Relaxed structures: P63/mmc Zr(0001) on F-43m CdS(111)A

7 cells of Zr(0001) on 4 of CdS(111)A, with [41-50] along [10-1]; the film is strained by −3.2% and −3.2% in the plane and +2.2% along its normal. The learned potential PET-MAD placed the film on the substrate, for up to three pairs of terminations. DFT then relaxed up to 6 Å on each side of the interface, with the rest of the substrate held and the rest of the film rigid, and the same atoms of each slab alone.

The interface (Cd28S28Zr35), relaxed in r2SCAN+rVV10:
91
Lattice="8.2902 0 0 -4.1451 7.1795 0 0 0 48" pbc="T T F"
Cd 2.061 1.176 7.102
S 2.071 5.981 7.918
S 0.082 2.338 8.088
S 4.052 2.338 8.068
S -2.072 6.07 8.096
Cd 6.21 3.574 8.719
Cd 2.069 3.78 9.024
Cd 0.167 7.077 9.03
Cd 3.975 7.074 9.035
S 6.218 3.588 11.331
S 2.072 3.595 11.532
S 0.005 7.177 11.537
S 4.141 7.179 11.54
Cd 2.072 1.197 12.315
Cd 6.218 1.197 12.315
Cd 0 4.786 12.315
Cd 4.145 4.786 12.315
S 2.072 1.197 14.854
S 6.218 1.197 14.854
S 0 4.786 14.854
S 4.145 4.786 14.854
Cd 0 2.393 15.7
Cd 4.145 2.393 15.7
Cd -2.073 5.983 15.7
Cd 2.072 5.983 15.7
S 0 2.393 18.238
S 4.145 2.393 18.238
S -2.073 5.983 18.238
S 2.072 5.983 18.238
Cd 0 0 19.084
Cd 4.145 0 19.084
Cd -2.073 3.59 19.084
Cd 2.072 3.59 19.084
S 0 0 21.622
S 4.145 0 21.622
S -2.073 3.59 21.622
S 2.072 3.59 21.622
Cd 2.072 1.197 22.469
Cd 6.218 1.197 22.469
Cd 0 4.786 22.469
Cd 4.145 4.786 22.469
S -0.075 4.852 24.921
S 6.217 1.201 25
S 2.053 1.179 25.057
S 4.27 4.754 25.052
Cd 2.09 5.895 25.712
Cd 4.126 2.362 25.938
Cd 0.029 2.455 25.873
Cd -2.031 6.027 26.11
Cd 1.318 4.286 28.038
Cd -1.528 3.007 28.141
Cd 2.265 7.072 28.176
S 3.768 1.966 28.554
S -1.055 5.91 28.656
S 0.572 0.982 28.766
S 4.163 4.994 28.881
Zr 4.333 0.224 30.337
Zr 1.959 2.308 30.392
Zr -2.784 6.408 30.492
Zr 4.947 3.271 30.569
Zr -0.389 4.318 30.645
Zr 7.236 1.301 30.789
Zr 2.515 5.367 30.79
Zr 0.807 0.908 33.123
Zr 3.724 1.928 33.055
Zr -0.964 6.059 33.104
Zr 1.352 3.903 33.222
Zr 4.361 5.044 33.176
Zr 1.884 7.08 33.236
Zr -1.623 3.011 33.283
Zr 4.293 0.267 35.901
Zr 7.254 1.293 35.901
Zr 1.925 2.318 35.901
Zr 4.885 3.344 35.901
Zr -0.444 4.37 35.901
Zr 2.517 5.395 35.901
Zr -2.813 6.421 35.901
Zr 0.74 0.947 38.547
Zr 3.7 1.972 38.547
Zr -1.629 2.998 38.547
Zr 1.332 4.023 38.547
Zr 4.293 5.049 38.547
Zr -1.037 6.075 38.547
Zr 1.924 7.1 38.547
Zr 4.303 0.255 41.019
Zr 7.264 1.281 41.019
Zr 1.935 2.307 41.019
Zr 4.896 3.332 41.019
Zr -0.434 4.358 41.019
Zr 2.527 5.383 41.019
Zr -2.802 6.409 41.019

The strained slab of P63/mmc Zr(0001) alone (Zr35), relaxed in r2SCAN+rVV10:
35
Lattice="8.2902 0 0 -4.1451 7.1795 0 0 0 24" pbc="T T F"
Zr 4.347 0.256 6.832
Zr 7.309 1.282 6.828
Zr 1.981 2.306 6.832
Zr 4.939 3.332 6.834
Zr -0.389 4.358 6.832
Zr 2.574 5.385 6.832
Zr -2.76 6.409 6.834
Zr 0.724 0.88 9.31
Zr 3.684 1.904 9.311
Zr -1.643 2.929 9.31
Zr 1.318 3.957 9.31
Zr 4.278 4.981 9.311
Zr -1.052 6.007 9.31
Zr 1.91 7.034 9.31
Zr 4.32 0.246 12.006
Zr 7.281 1.272 12.006
Zr 1.951 2.297 12.006
Zr 4.912 3.323 12.006
Zr -0.417 4.348 12.006
Zr 2.543 5.374 12.006
Zr -2.786 6.4 12.006
Zr 0.766 0.925 14.651
Zr 3.727 1.951 14.651
Zr -1.602 2.977 14.651
Zr 1.358 4.002 14.651
Zr 4.319 5.028 14.651
Zr -1.01 6.053 14.651
Zr 1.951 7.079 14.651
Zr 4.33 0.234 17.123
Zr 7.291 1.26 17.123
Zr 1.962 2.285 17.123
Zr 4.922 3.311 17.123
Zr -0.407 4.337 17.123
Zr 2.554 5.362 17.123
Zr -2.776 6.388 17.123

The interface (Cd28S28Zr35), relaxed in r2SCAN+rVV10:
91
Lattice="8.2902 0 0 -4.1451 7.1795 0 0 0 48" pbc="T T F"
S 4.142 2.344 6.785
S -2.031 6.013 6.788
S 2.023 6.007 6.785
Cd 4.143 0.003 7.739
Cd 2.458 3.814 7.78
Cd 5.827 3.816 7.775
Cd 4.139 6.735 7.777
S -0.002 0.014 10.268
S 4.142 0 10.304
S -2.066 3.585 10.268
S 2.059 3.585 10.27
Cd 2.086 1.189 11.11
Cd 6.199 1.188 11.109
Cd -0.005 4.804 11.11
Cd 4.142 4.788 11.128
S 2.072 1.197 13.651
S 6.218 1.197 13.651
S 0 4.786 13.651
S 4.145 4.786 13.651
Cd 0 2.393 14.497
Cd 4.145 2.393 14.497
Cd -2.073 5.983 14.497
Cd 2.072 5.983 14.497
S 0 2.393 17.036
S 4.145 2.393 17.036
S -2.073 5.983 17.036
S 2.072 5.983 17.036
Cd 0 0 17.882
Cd 4.145 0 17.882
Cd -2.073 3.59 17.882
Cd 2.072 3.59 17.882
S 0 0 20.42
S 4.145 0 20.42
S -2.073 3.59 20.42
S 2.072 3.59 20.42
Cd 2.072 1.197 21.266
Cd 6.218 1.197 21.266
Cd 0 4.786 21.266
Cd 4.145 4.786 21.266
S 2.072 1.197 23.805
S 6.218 1.197 23.805
S 0 4.786 23.805
S 4.145 4.786 23.805
Cd 2.072 5.99 24.413
Cd 0.002 2.387 24.677
Cd 4.146 2.387 24.683
Cd -2.072 5.989 24.748
S 2.115 5.877 26.881
S -0.157 2.307 27.241
S 4.189 2.383 27.271
S -1.975 6.031 27.31
Cd 1.981 3.5 27.526
Cd 3.846 7.021 28.267
Cd 0.478 7.129 28.278
Cd 6.192 3.603 28.501
Zr -1.988 6.577 29.829
Zr 3.649 2.18 30.14
Zr 0.56 2.038 30.225
S 1.981 4.129 30.263
Zr 6.342 1.049 30.871
Zr 3.753 5.671 31.102
Zr 0.532 5.988 31.167
Zr -2.019 3.981 31.358
Zr 1.389 0.324 32.894
Zr 1.784 3.483 32.95
Zr 4.315 1.307 33.168
Zr -0.918 2.219 33.505
Zr 2.334 6.423 33.631
Zr 4.694 4.351 33.722
Zr -0.649 5.389 33.768
Zr 6.035 0.906 36.141
Zr 0.705 1.932 36.141
Zr 3.666 2.958 36.141
Zr -1.663 3.983 36.141
Zr 1.297 5.009 36.141
Zr 4.258 6.035 36.141
Zr -1.071 7.06 36.141
Zr 1.293 0.221 38.786
Zr 4.254 1.247 38.786
Zr -1.075 2.272 38.786
Zr 1.885 3.298 38.786
Zr 4.846 4.324 38.786
Zr -0.483 5.349 38.786
Zr 2.478 6.375 38.786
Zr 6.029 0.892 41.258
Zr 0.7 1.917 41.258
Zr 3.661 2.943 41.258
Zr -1.669 3.969 41.258
Zr 1.292 4.994 41.258
Zr 4.253 6.02 41.258
Zr -1.076 7.045 41.258
